Relaxed structures from a DFT study of S at the coincidence interface of Cu(111) with Ru(0001)

They can include metastable forms and reference structures, such as a clean host or a free molecule. Learned potentials proposed many of the starting structures, and made any amorphous part.

A periodic cell (Cu90Ru48S), relaxed in r2SCAN with the first 25 atoms held:
139
Lattice="8.8487 2.1895 0 -6.3205 6.5684 0 0 0 23.3596" pbc="T T T"
Ru 1.865 1.82 19.224
Ru -0.64 2.51 19.224
Ru 6.286 2.876 19.211
Ru 3.736 3.631 19.201
Ru 1.248 4.398 19.211
Ru -1.245 5.075 19.206
Ru 5.706 5.415 19.201
Ru -3.764 5.81 19.211
Ru 3.176 6.228 19.201
Ru -6.305 6.564 19.224
Ru 0.625 6.946 19.206
Ru -1.931 7.631 19.206
Cu 0.414 1.442 21.442
Cu 3.009 1.428 21.478
Cu 5.542 1.465 21.459
Cu 1.751 3.516 21.503
Cu -0.872 3.696 21.478
Cu 6.797 3.752 21.503
Cu 0.398 5.747 21.459
Cu -4.779 5.815 21.503
Cu -2.171 5.871 21.459
Cu 1.633 7.959 21.478
Cu 4.341 3.645 21.597
Cu -3.459 3.742 21.597
Cu 2.886 5.696 21.597
Cu 1.686 0.737 0.176
Cu -2.117 2.924 0.221
Cu 0.399 2.896 0.175
Cu 2.967 2.901 0.221
Cu 5.528 2.894 0.23
Cu 8.021 2.891 0.175
Cu -3.392 5.145 0.231
Cu -0.874 5.102 0.188
Cu 1.647 5.053 0.231
Cu -2.089 7.303 0.189
Cu 0.425 7.255 0.189
Cu 2.934 7.267 0.221
Cu 4.211 5.094 0.28
Cu -0.843 2.167 2.257
Cu 1.68 2.183 2.258
Cu 4.227 2.181 2.271
Cu 6.764 2.16 2.263
Cu -2.115 4.371 2.271
Cu 0.4 4.355 2.265
Cu 2.941 4.362 2.291
Cu 5.487 4.356 2.289
Cu 1.688 6.542 2.271
Cu -5.888 6.558 2.258
Cu -3.365 6.579 2.265
Cu -0.84 6.554 2.255
Cu 4.219 6.564 2.291
Cu 0.432 1.449 4.331
Cu 5.492 1.448 4.321
Cu 2.956 1.461 4.324
Cu -3.361 3.63 4.338
Cu -0.842 3.628 4.327
Cu 1.683 3.637 4.332
Cu 4.218 3.641 4.338
Cu 6.758 3.627 4.329
Cu -4.619 5.838 4.33
Cu -2.1 5.83 4.321
Cu 0.43 5.824 4.322
Cu 2.965 5.831 4.34
Cu 1.709 8.014 4.324
Cu 1.703 0.731 6.401
Cu -2.091 2.894 6.397
Cu 0.428 2.907 6.405
Cu 2.95 2.919 6.395
Cu 5.487 2.927 6.38
Cu 8.03 2.905 6.402
Cu -3.367 5.085 6.379
Cu -0.83 5.076 6.359
Cu 1.718 5.096 6.382
Cu 4.228 5.099 6.407
Cu -2.11 7.301 6.356
Cu 0.459 7.302 6.356
Cu 2.979 7.298 6.396
Cu 4.162 2.23 8.442
Cu -2.1 4.285 8.447
Cu -3.376 6.547 8.448
S -0.81 6.552 8.391
Cu 1.779 6.598 8.448
Cu -0.825 2.162 8.496
Cu 1.685 2.193 8.492
Cu 6.764 2.21 8.451
Cu 5.471 4.346 8.482
Cu 0.458 4.358 8.458
Cu 2.954 4.403 8.482
Cu -5.861 6.571 8.493
Cu 4.262 6.551 8.481
Cu 2.891 1.347 10.538
Cu 5.366 1.464 10.452
Cu -2.002 5.726 10.451
Cu 0.518 5.958 10.471
Cu 1.662 8.147 10.548
Cu 0.44 1.452 10.597
Cu -3.293 3.594 10.583
Cu -0.697 3.626 10.552
Cu 4.15 3.622 10.578
Cu 6.685 3.65 10.557
Cu 1.737 3.697 10.56
Cu -4.572 5.767 10.557
Cu 2.992 5.907 10.586
Ru 1.467 0.363 12.816
Ru 3.393 2.191 12.831
Ru 0.823 2.881 12.816
Ru 7.816 3.25 12.815
Ru -1.721 3.632 12.834
Ru 5.294 4.005 12.832
Ru 2.737 4.689 12.832
Ru 0.183 5.409 12.841
Ru -2.347 6.215 12.836
Ru 4.604 6.557 12.832
Ru 2.109 7.236 12.832
Ru -0.381 8.001 12.84
Ru 1.892 1.808 14.938
Ru -0.643 2.529 14.939
Ru 6.316 2.9 14.94
Ru 1.262 4.353 14.944
Ru -1.28 5.085 14.924
Ru -3.802 5.815 14.943
Ru 0.632 6.904 14.925
Ru -1.899 7.649 14.921
Ru 2.527 8.731 14.94
Ru 3.789 3.635 14.958
Ru 5.674 5.448 14.959
Ru 3.161 6.175 14.962
Ru 3.363 2.167 17.098
Ru 0.833 2.903 17.099
Ru 7.786 3.257 17.099
Ru -1.689 3.627 17.098
Ru 5.257 3.984 17.119
Ru 2.727 4.731 17.118
Ru 0.199 5.459 17.078
Ru -2.316 6.186 17.079
Ru 4.639 6.549 17.12
Ru -4.845 6.914 17.1
Ru 2.099 7.281 17.098
Ru -0.43 8 17.079

A periodic cell (Cu91Ru48S), relaxed in r2SCAN with the first 25 atoms held:
140
Lattice="8.8487 2.1895 0 -6.3205 6.5684 0 0 0 23.3596" pbc="T T T"
Ru 1.865 1.82 19.224
Ru -0.64 2.51 19.224
Ru 6.286 2.876 19.211
Ru 3.736 3.631 19.201
Ru 1.248 4.398 19.211
Ru -1.245 5.075 19.206
Ru 5.706 5.415 19.201
Ru -3.764 5.81 19.211
Ru 3.176 6.228 19.201
Ru -6.305 6.564 19.224
Ru 0.625 6.946 19.206
Ru -1.931 7.631 19.206
Cu 0.414 1.442 21.442
Cu 3.009 1.428 21.478
Cu 5.542 1.465 21.459
Cu 1.751 3.516 21.503
Cu -0.872 3.696 21.478
Cu 6.797 3.752 21.503
Cu 0.398 5.747 21.459
Cu -4.779 5.815 21.503
Cu -2.171 5.871 21.459
Cu 1.633 7.959 21.478
Cu 4.341 3.645 21.597
Cu -3.459 3.742 21.597
Cu 2.886 5.696 21.597
Cu 1.707 0.702 0.158
Cu -2.099 2.892 0.211
Cu 0.413 2.86 0.159
Cu 2.988 2.866 0.203
Cu 5.548 2.863 0.214
Cu 8.041 2.855 0.157
Cu 1.665 5.014 0.215
Cu -3.371 5.111 0.226
Cu -0.858 5.069 0.179
Cu 0.444 7.219 0.175
Cu 2.955 7.227 0.202
Cu -2.068 7.27 0.176
Cu 4.231 5.059 0.266
Cu -0.807 2.095 2.226
Cu 1.719 2.116 2.219
Cu 4.267 2.121 2.242
Cu 6.802 2.096 2.233
Cu 0.434 4.285 2.233
Cu -5.844 6.482 2.216
Cu -3.325 6.517 2.243
Cu -0.805 6.49 2.231
Cu 1.729 6.471 2.237
Cu -2.08 4.305 2.257
Cu 2.982 4.291 2.262
Cu 5.525 4.296 2.273
Cu 4.259 6.493 2.271
Cu 0.494 1.327 4.255
Cu 3.019 1.375 4.282
Cu -3.305 3.537 4.336
Cu -0.793 3.522 4.283
Cu 1.733 3.535 4.277
Cu 4.276 3.549 4.312
Cu 6.815 3.531 4.298
Cu -4.552 5.733 4.29
Cu -2.049 5.737 4.293
Cu 0.478 5.723 4.268
Cu 3.019 5.721 4.299
Cu -0.773 7.925 4.278
Cu 1.763 7.906 4.269
Cu 1.826 0.601 6.323
Cu 0.495 2.711 6.286
Cu 3.005 2.818 6.347
Cu 5.559 2.795 6.336
Cu 8.111 2.757 6.323
Cu -0.771 4.953 6.303
Cu 1.761 4.971 6.311
Cu -2.011 7.178 6.326
Cu 0.514 7.16 6.303
Cu 3.072 7.16 6.315
Cu -2.017 2.755 6.386
Cu -3.267 4.97 6.387
Cu 4.293 4.974 6.402
Cu 0.502 4.07 8.23
Cu 6.833 2.034 8.341
Cu 4.243 2.091 8.332
Cu -5.67 6.432 8.312
Cu -0.721 6.377 8.322
Cu 1.839 6.44 8.31
Cu 1.801 2.013 8.435
Cu -1.975 4.159 8.439
Cu -3.187 6.4 8.443
Cu -0.74 1.942 8.451
Cu 5.554 4.211 8.46
Cu 2.996 4.267 8.472
Cu 4.358 6.419 8.463
Cu 0.671 5.29 10.123
Cu 2.053 8.048 10.245
Cu 5.346 1.394 10.256
Cu 3.029 1.166 10.538
Cu -0.67 3.351 10.529
Cu 4.269 3.52 10.546
Cu 6.778 3.462 10.517
Cu -1.862 5.528 10.471
Cu 3.146 5.747 10.537
Cu 0.581 1.329 10.57
Cu -3.205 3.439 10.592
Cu 1.922 3.372 10.574
Cu -4.385 5.635 10.559
S 0.582 6.984 11.353
Ru 1.475 0.368 12.818
Ru -1.024 1.115 12.836
Ru 3.354 2.217 12.827
Ru 0.805 2.893 12.826
Ru -1.725 3.655 12.836
Ru 5.284 4.026 12.841
Ru 2.736 4.687 12.835
Ru 0.155 5.369 12.808
Ru -2.39 6.23 12.836
Ru 4.613 6.551 12.843
Ru 2.189 7.305 12.838
Ru 5.814 1.537 12.886
Ru 1.881 1.82 14.944
Ru 1.251 4.377 14.936
Ru -1.287 5.105 14.928
Ru -0.652 2.547 14.964
Ru 6.313 2.926 14.966
Ru 3.78 3.649 14.967
Ru 5.671 5.465 14.967
Ru -3.808 5.828 14.964
Ru 3.149 6.186 14.956
Ru 0.624 6.923 14.974
Ru -1.92 7.655 14.951
Ru 2.516 8.749 14.952
Ru 3.356 2.176 17.097
Ru 0.83 2.914 17.097
Ru 7.786 3.266 17.125
Ru -1.692 3.638 17.102
Ru 5.252 3.993 17.119
Ru 2.722 4.737 17.132
Ru 0.195 5.463 17.087
Ru -2.321 6.189 17.102
Ru 4.631 6.555 17.117
Ru -4.851 6.922 17.101
Ru 2.099 7.288 17.113
Ru -0.438 8.011 17.094

A slab (Cu91Ru48S), relaxed in r2SCAN with the first 25 atoms held:
140
Lattice="8.8487 2.1895 0 -6.3205 6.5684 0 0 0 34.05" pbc="T T F"
Ru 1.866 1.82 12.896
Ru -0.639 2.51 12.896
Ru 6.286 2.876 12.884
Ru 3.737 3.631 12.874
Ru 1.248 4.398 12.884
Ru -1.245 5.075 12.879
Ru 5.706 5.415 12.874
Ru -3.764 5.81 12.884
Ru 3.176 6.228 12.874
Ru -6.305 6.564 12.896
Ru 0.625 6.947 12.879
Ru -1.93 7.631 12.879
Cu 0.414 1.442 15.114
Cu 5.542 1.466 15.132
Cu 0.399 5.747 15.132
Cu -2.17 5.871 15.132
Cu 3.009 1.429 15.15
Cu 1.751 3.516 15.176
Cu -0.872 3.696 15.15
Cu 6.798 3.752 15.176
Cu -4.779 5.815 15.176
Cu 1.633 7.959 15.15
Cu 4.342 3.646 15.269
Cu -3.458 3.742 15.269
Cu 2.887 5.697 15.269
S 2.514 8.738 4.779
Ru 7.729 3.319 6.433
Ru -4.785 6.934 6.428
Ru 2.073 7.204 6.432
Ru 3.353 2.167 6.515
Ru 0.834 2.933 6.526
Ru -1.705 3.622 6.512
Ru 5.255 3.997 6.516
Ru 2.72 4.728 6.515
Ru 0.2 5.452 6.51
Ru -2.334 6.19 6.511
Ru 4.644 6.524 6.526
Ru -0.469 8.002 6.523
Ru 1.881 1.801 8.61
Ru -0.648 2.529 8.61
Ru 6.311 2.904 8.605
Ru 3.777 3.632 8.607
Ru 1.252 4.36 8.61
Ru -1.278 5.087 8.599
Ru 5.674 5.454 8.608
Ru -3.81 5.825 8.602
Ru 3.145 6.191 8.601
Ru 0.629 6.918 8.595
Ru -1.91 7.647 8.604
Ru 2.517 8.741 8.637
Ru 0.2 5.465 10.746
Ru -2.323 6.184 10.747
Ru 3.357 2.171 10.77
Ru 0.831 2.908 10.796
Ru 7.783 3.261 10.784
Ru -1.69 3.629 10.769
Ru 5.254 3.988 10.781
Ru 2.728 4.737 10.781
Ru 4.636 6.55 10.802
Ru -4.849 6.915 10.782
Ru 2.099 7.283 10.778
Ru -0.435 8.004 10.768
Cu 1.682 0.73 17.213
Cu 0.393 2.89 17.213
Cu 8.016 2.884 17.212
Cu -0.877 5.096 17.23
Cu 0.42 7.249 17.229
Cu -2.093 7.296 17.229
Cu -2.121 2.917 17.258
Cu 2.962 2.895 17.258
Cu 5.521 2.888 17.27
Cu 1.644 5.048 17.27
Cu -3.395 5.136 17.27
Cu 4.207 5.088 17.315
Cu 2.929 7.261 17.257
Cu -0.855 2.155 19.299
Cu 1.67 2.171 19.299
Cu 4.213 2.169 19.315
Cu 6.75 2.151 19.31
Cu 0.393 4.345 19.309
Cu 5.476 4.349 19.332
Cu -2.125 4.358 19.316
Cu 2.933 4.351 19.332
Cu -5.899 6.545 19.299
Cu -0.852 6.543 19.304
Cu 1.676 6.533 19.315
Cu -3.377 6.565 19.31
Cu 4.205 6.551 19.333
Cu 0.409 1.428 21.369
Cu 2.936 1.435 21.375
Cu 5.468 1.428 21.375
Cu -3.383 3.618 21.387
Cu -0.86 3.613 21.374
Cu 1.667 3.617 21.378
Cu 4.201 3.618 21.386
Cu 6.733 3.613 21.379
Cu -4.645 5.813 21.379
Cu -2.12 5.81 21.375
Cu 0.406 5.805 21.375
Cu 2.937 5.807 21.387
Cu 1.68 7.994 21.375
Cu 1.67 0.699 23.44
Cu -2.122 2.885 23.444
Cu 0.404 2.886 23.439
Cu 2.933 2.888 23.444
Cu 5.463 2.886 23.443
Cu 7.992 2.886 23.44
Cu -3.386 5.078 23.443
Cu -0.859 5.075 23.439
Cu 1.668 5.076 23.443
Cu 4.198 5.076 23.448
Cu -2.122 7.267 23.439
Cu 0.407 7.265 23.439
Cu 2.935 7.267 23.444
Cu -0.861 2.149 25.499
Cu 1.667 2.15 25.499
Cu 4.195 2.15 25.499
Cu 6.724 2.149 25.498
Cu -2.125 4.339 25.499
Cu 0.402 4.338 25.498
Cu 2.931 4.339 25.501
Cu 5.46 4.338 25.502
Cu -5.917 6.529 25.499
Cu -3.389 6.529 25.498
Cu -0.861 6.529 25.496
Cu 1.667 6.529 25.499
Cu 4.196 6.529 25.502
Cu 0.403 1.417 27.541
Cu 2.931 1.417 27.541
Cu 5.46 1.417 27.54
Cu -3.388 3.606 27.543
Cu -0.861 3.606 27.541
Cu 1.667 3.607 27.541
Cu 4.196 3.606 27.542
Cu 6.724 3.606 27.542
Cu -4.653 5.796 27.541
Cu -2.124 5.796 27.54
Cu 0.403 5.796 27.54
Cu 2.931 5.796 27.542
Cu 1.667 7.985 27.541

A slab (Cu91Ru48S), relaxed in r2SCAN with the first 25 atoms held:
140
Lattice="8.8487 2.1895 0 -6.3205 6.5684 0 0 0 34.05" pbc="T T F"
Ru 1.866 1.82 12.896
Ru -0.639 2.51 12.896
Ru 6.286 2.876 12.884
Ru 3.737 3.631 12.874
Ru 1.248 4.398 12.884
Ru -1.245 5.075 12.879
Ru 5.706 5.415 12.874
Ru -3.764 5.81 12.884
Ru 3.176 6.228 12.874
Ru -6.305 6.564 12.896
Ru 0.625 6.947 12.879
Ru -1.93 7.631 12.879
Cu 0.414 1.442 15.114
Cu 5.542 1.466 15.132
Cu 0.399 5.747 15.132
Cu -2.17 5.871 15.132
Cu 3.009 1.429 15.15
Cu 1.751 3.516 15.176
Cu -0.872 3.696 15.15
Cu 6.798 3.752 15.176
Cu -4.779 5.815 15.176
Cu 1.633 7.959 15.15
Cu 4.342 3.646 15.269
Cu -3.458 3.742 15.269
Cu 2.887 5.697 15.269
S -0.846 6.55 4.71
Ru 0.222 5.441 6.433
Ru -2.336 6.182 6.439
Ru -0.416 8.027 6.434
Ru 3.343 2.201 6.506
Ru 0.836 2.901 6.519
Ru 7.798 3.261 6.521
Ru -1.696 3.591 6.506
Ru 5.262 3.993 6.521
Ru 2.738 4.731 6.522
Ru 4.639 6.548 6.523
Ru -4.843 6.92 6.521
Ru 2.146 7.29 6.507
Ru 1.895 1.802 8.605
Ru -0.629 2.539 8.606
Ru 6.321 2.915 8.642
Ru 3.794 3.632 8.598
Ru 1.273 4.353 8.642
Ru -1.265 5.089 8.587
Ru 5.685 5.459 8.597
Ru -3.807 5.816 8.643
Ru 3.157 6.183 8.597
Ru 0.633 6.917 8.586
Ru -1.899 7.646 8.588
Ru 2.522 8.742 8.605
Ru 0.206 5.463 10.741
Ru -2.314 6.185 10.741
Ru -0.428 8.005 10.742
Ru 3.366 2.17 10.774
Ru 0.836 2.905 10.786
Ru 7.791 3.262 10.786
Ru -1.685 3.631 10.774
Ru 5.257 3.991 10.794
Ru 2.735 4.735 10.793
Ru 4.64 6.547 10.793
Ru -4.844 6.917 10.786
Ru 2.103 7.283 10.774
Cu 1.68 0.73 17.213
Cu 0.392 2.89 17.213
Cu 8.014 2.884 17.212
Cu -0.879 5.096 17.23
Cu 0.418 7.25 17.229
Cu -2.096 7.296 17.229
Cu -2.123 2.917 17.258
Cu 2.96 2.894 17.257
Cu 5.519 2.888 17.27
Cu 1.642 5.048 17.269
Cu -3.396 5.137 17.27
Cu 4.204 5.087 17.315
Cu 2.928 7.261 17.258
Cu -0.858 2.155 19.299
Cu 1.667 2.171 19.298
Cu 4.211 2.169 19.315
Cu 6.748 2.151 19.31
Cu 0.39 4.345 19.309
Cu 5.473 4.349 19.332
Cu -2.127 4.359 19.315
Cu 2.93 4.351 19.332
Cu -5.902 6.545 19.298
Cu -0.854 6.543 19.303
Cu 1.674 6.533 19.314
Cu -3.381 6.565 19.31
Cu 4.203 6.551 19.332
Cu 0.406 1.428 21.368
Cu 2.933 1.435 21.375
Cu 5.465 1.428 21.374
Cu -3.387 3.618 21.386
Cu -0.864 3.613 21.374
Cu 1.663 3.617 21.378
Cu 4.198 3.618 21.386
Cu 6.73 3.613 21.379
Cu -4.648 5.813 21.38
Cu -2.124 5.811 21.375
Cu 0.403 5.805 21.374
Cu 2.933 5.807 21.386
Cu 1.676 7.994 21.375
Cu 1.666 0.7 23.439
Cu -2.127 2.885 23.444
Cu 0.4 2.886 23.439
Cu 2.929 2.888 23.443
Cu 5.459 2.886 23.442
Cu 7.988 2.886 23.439
Cu -3.39 5.078 23.443
Cu -0.864 5.075 23.439
Cu 1.664 5.076 23.442
Cu 4.194 5.077 23.447
Cu -2.126 7.267 23.438
Cu 0.403 7.265 23.438
Cu 2.931 7.267 23.443
Cu -0.866 2.149 25.498
Cu 1.661 2.149 25.497
Cu 4.19 2.15 25.498
Cu 6.719 2.149 25.497
Cu -2.131 4.339 25.499
Cu 0.397 4.338 25.497
Cu 2.925 4.339 25.5
Cu 5.454 4.338 25.5
Cu -5.922 6.529 25.498
Cu -3.394 6.529 25.497
Cu -0.866 6.529 25.495
Cu 1.662 6.528 25.498
Cu 4.191 6.529 25.501
Cu 0.398 1.417 27.539
Cu 2.926 1.417 27.539
Cu 5.455 1.417 27.538
Cu -3.394 3.606 27.541
Cu -0.866 3.606 27.539
Cu 1.662 3.606 27.54
Cu 4.19 3.606 27.541
Cu 6.719 3.606 27.54
Cu -4.658 5.796 27.54
Cu -2.129 5.796 27.539
Cu 0.398 5.796 27.538
Cu 2.926 5.796 27.541
Cu 1.662 7.985 27.539

A slab (Cu91Ru48S), relaxed in r2SCAN with the first 25 atoms held:
140
Lattice="8.8487 2.1895 0 -6.3205 6.5684 0 0 0 34.05" pbc="T T F"
Ru 1.866 1.82 12.896
Ru -0.639 2.51 12.896
Ru 6.286 2.876 12.884
Ru 3.737 3.631 12.874
Ru 1.248 4.398 12.884
Ru -1.245 5.075 12.879
Ru 5.706 5.415 12.874
Ru -3.764 5.81 12.884
Ru 3.176 6.228 12.874
Ru -6.305 6.564 12.896
Ru 0.625 6.947 12.879
Ru -1.93 7.631 12.879
Cu 0.414 1.442 15.114
Cu 5.542 1.466 15.132
Cu 0.399 5.747 15.132
Cu -2.17 5.871 15.132
Cu 3.009 1.429 15.15
Cu 1.751 3.516 15.176
Cu -0.872 3.696 15.15
Cu 6.798 3.752 15.176
Cu -4.779 5.815 15.176
Cu 1.633 7.959 15.15
Cu 4.342 3.646 15.269
Cu -3.458 3.742 15.269
Cu 2.887 5.697 15.269
Ru 3.356 2.173 6.507
Ru 0.827 2.9 6.507
Ru 7.784 3.263 6.507
Ru -1.699 3.627 6.507
Ru 5.254 3.994 6.51
Ru 2.726 4.726 6.51
Ru 0.198 5.454 6.504
Ru -2.33 6.186 6.504
Ru 4.624 6.549 6.51
Ru -4.856 6.917 6.507
Ru 2.098 7.28 6.507
Ru -0.433 8.009 6.504
Ru 1.885 1.807 8.611
Ru -0.643 2.535 8.612
Ru 6.309 2.902 8.606
Ru 3.78 3.632 8.604
Ru 1.255 4.361 8.605
Ru -1.275 5.088 8.599
Ru 5.677 5.453 8.604
Ru -3.803 5.819 8.606
Ru 3.152 6.186 8.603
Ru 0.624 6.916 8.598
Ru -1.909 7.646 8.598
Ru 2.519 8.74 8.612
Ru 3.361 2.171 10.774
Ru 0.832 2.907 10.779
Ru 7.784 3.262 10.78
Ru -1.691 3.63 10.775
Ru 5.255 3.99 10.788
Ru 2.728 4.734 10.787
Ru 0.201 5.462 10.753
Ru -2.319 6.185 10.752
Ru 4.636 6.55 10.787
Ru -4.848 6.915 10.78
Ru 2.1 7.282 10.774
Ru -0.433 8.005 10.753
Cu 1.681 0.73 17.212
Cu 0.392 2.89 17.218
Cu 8.015 2.883 17.212
Cu -0.879 5.095 17.229
Cu 0.42 7.249 17.23
Cu -2.095 7.295 17.231
Cu -2.123 2.916 17.256
Cu 2.961 2.894 17.257
Cu 5.52 2.889 17.271
Cu 1.642 5.048 17.268
Cu -3.396 5.136 17.272
Cu 4.205 5.086 17.315
Cu 2.928 7.26 17.258
Cu -0.859 2.153 19.3
Cu 1.669 2.169 19.3
Cu 4.211 2.169 19.314
Cu 6.748 2.15 19.309
Cu 0.391 4.346 19.311
Cu 5.473 4.349 19.335
Cu -2.127 4.357 19.315
Cu 2.93 4.35 19.331
Cu -5.901 6.544 19.298
Cu -0.853 6.542 19.303
Cu 1.676 6.531 19.317
Cu 4.203 6.55 19.332
Cu -3.381 6.564 19.312
Cu 0.406 1.428 21.367
Cu 2.935 1.432 21.378
Cu 5.465 1.427 21.373
Cu -3.387 3.62 21.39
Cu -0.862 3.613 21.373
Cu 1.664 3.616 21.377
Cu 4.198 3.617 21.385
Cu 6.728 3.612 21.382
Cu -4.648 5.81 21.382
Cu -2.122 5.809 21.372
Cu 0.405 5.807 21.377
Cu 2.938 5.807 21.391
Cu 1.677 7.995 21.372
Cu 1.664 0.699 23.437
Cu -2.123 2.885 23.441
Cu 0.401 2.883 23.439
Cu 2.928 2.884 23.441
Cu 5.457 2.883 23.445
Cu 7.988 2.886 23.438
Cu -3.384 5.078 23.448
Cu -0.859 5.073 23.437
Cu 1.666 5.071 23.44
Cu -2.123 7.263 23.441
Cu 0.405 7.266 23.442
Cu 2.928 7.269 23.449
Cu 4.194 5.069 23.453
Cu 4.187 2.15 25.498
Cu -0.855 2.153 25.512
Cu 1.655 2.154 25.512
Cu 6.725 2.151 25.496
Cu -2.114 4.333 25.515
Cu 0.399 4.327 25.511
Cu 2.917 4.327 25.518
Cu 5.471 4.342 25.495
Cu -5.924 6.543 25.515
Cu -3.404 6.537 25.492
Cu -0.863 6.521 25.495
Cu 1.662 6.513 25.492
Cu 4.193 6.528 25.478
Cu 2.948 1.411 27.534
Cu 5.456 1.415 27.54
Cu -3.414 3.612 27.526
Cu 4.222 3.611 27.528
Cu 6.706 3.59 27.535
Cu -4.652 5.773 27.527
Cu -2.149 5.819 27.527
Cu 0.393 5.814 27.535
Cu 2.943 5.81 27.527
Cu 1.653 7.955 27.528
Cu 0.398 1.332 27.608
Cu -0.937 3.649 27.608
Cu 1.736 3.645 27.609
S 0.397 2.872 29.187

A slab (Cu90Ru48S), relaxed in r2SCAN with the first 25 atoms held:
139
Lattice="8.8487 2.1895 0 -6.3205 6.5684 0 0 0 34.05" pbc="T T F"
Ru 1.866 1.82 12.896
Ru -0.639 2.51 12.896
Ru 6.286 2.876 12.884
Ru 3.737 3.631 12.874
Ru 1.248 4.398 12.884
Ru -1.245 5.075 12.879
Ru 5.706 5.415 12.874
Ru -3.764 5.81 12.884
Ru 3.176 6.228 12.874
Ru -6.305 6.564 12.896
Ru 0.625 6.947 12.879
Ru -1.93 7.631 12.879
Cu 0.414 1.442 15.114
Cu 5.542 1.466 15.132
Cu 0.399 5.747 15.132
Cu -2.17 5.871 15.132
Cu 3.009 1.429 15.15
Cu 1.751 3.516 15.176
Cu -0.872 3.696 15.15
Cu 6.798 3.752 15.176
Cu -4.779 5.815 15.176
Cu 1.633 7.959 15.15
Cu 4.342 3.646 15.269
Cu -3.458 3.742 15.269
Cu 2.887 5.697 15.269
S 1.041 8.377 4.71
Ru 7.794 3.284 6.434
Ru 2.111 7.269 6.435
Ru -0.448 8.004 6.438
Ru 3.361 2.178 6.521
Ru 0.832 2.897 6.521
Ru -1.701 3.627 6.52
Ru 5.231 4.024 6.508
Ru 2.726 4.727 6.522
Ru 0.191 5.418 6.504
Ru -2.325 6.185 6.518
Ru 4.626 6.555 6.524
Ru -4.817 6.927 6.508
Ru 1.881 1.809 8.607
Ru -0.638 2.548 8.648
Ru 6.312 2.902 8.593
Ru 3.784 3.628 8.599
Ru 1.262 4.366 8.6
Ru -1.273 5.094 8.594
Ru 5.685 5.451 8.6
Ru -3.805 5.816 8.601
Ru 3.163 6.177 8.642
Ru 0.627 6.917 8.587
Ru -1.92 7.645 8.634
Ru 2.522 8.742 8.598
Ru -0.432 8.006 10.741
Ru 3.36 2.173 10.781
Ru 0.836 2.908 10.787
Ru 7.785 3.262 10.769
Ru -1.692 3.632 10.783
Ru 5.257 3.988 10.787
Ru 2.727 4.732 10.794
Ru 0.203 5.464 10.752
Ru -2.318 6.183 10.759
Ru 4.639 6.55 10.793
Ru -4.848 6.915 10.779
Ru 2.1 7.284 10.762
Cu 1.679 0.731 17.214
Cu 0.391 2.891 17.212
Cu 8.013 2.884 17.213
Cu -0.88 5.096 17.229
Cu 0.417 7.249 17.229
Cu -2.095 7.297 17.229
Cu -2.124 2.917 17.257
Cu 2.959 2.895 17.259
Cu 5.518 2.888 17.272
Cu 1.642 5.049 17.27
Cu -3.397 5.137 17.271
Cu 4.204 5.087 17.315
Cu 2.927 7.261 17.257
Cu 6.746 2.149 19.311
Cu -0.86 2.155 19.299
Cu 1.664 2.172 19.3
Cu 4.208 2.168 19.317
Cu 0.388 4.347 19.308
Cu 5.471 4.348 19.333
Cu -2.13 4.358 19.315
Cu 2.929 4.351 19.333
Cu -5.906 6.545 19.3
Cu -0.857 6.542 19.303
Cu 1.672 6.534 19.316
Cu -3.384 6.565 19.309
Cu 4.2 6.552 19.332
Cu 0.4 1.43 21.371
Cu 2.928 1.436 21.377
Cu 5.463 1.427 21.377
Cu -3.389 3.618 21.384
Cu -0.866 3.617 21.371
Cu 1.661 3.621 21.379
Cu 4.196 3.619 21.387
Cu 6.728 3.612 21.378
Cu -4.654 5.815 21.38
Cu -2.128 5.812 21.372
Cu 0.401 5.809 21.374
Cu 2.932 5.811 21.389
Cu 1.672 7.996 21.383
Cu 1.655 0.697 23.438
Cu -2.128 2.884 23.437
Cu 0.395 2.888 23.437
Cu 2.924 2.889 23.441
Cu 5.461 2.881 23.442
Cu -3.397 5.077 23.436
Cu -0.868 5.079 23.433
Cu 1.661 5.084 23.442
Cu 4.193 5.077 23.446
Cu -2.133 7.265 23.437
Cu 7.984 2.883 23.451
Cu 0.401 7.267 23.45
Cu 2.925 7.269 23.455
Cu -0.868 2.142 25.497
Cu 1.659 2.147 25.489
Cu 6.735 2.138 25.534
Cu 4.189 2.154 25.489
Cu -2.134 4.339 25.485
Cu 0.396 4.342 25.484
Cu 2.918 4.341 25.492
Cu 5.452 4.335 25.488
Cu -5.945 6.519 25.535
Cu -3.402 6.531 25.484
Cu -0.864 6.534 25.495
Cu 4.18 6.532 25.5
Cu 1.659 6.553 25.536
Cu 0.406 1.442 27.51
Cu 2.913 1.419 27.537
Cu 5.426 1.417 27.509
Cu -3.401 3.614 27.538
Cu -0.874 3.603 27.536
Cu 1.662 3.616 27.538
Cu 4.191 3.6 27.539
Cu 6.703 3.631 27.509
Cu -4.637 5.797 27.508
Cu -2.128 5.797 27.534
Cu 0.379 5.777 27.507
Cu 2.936 5.777 27.512
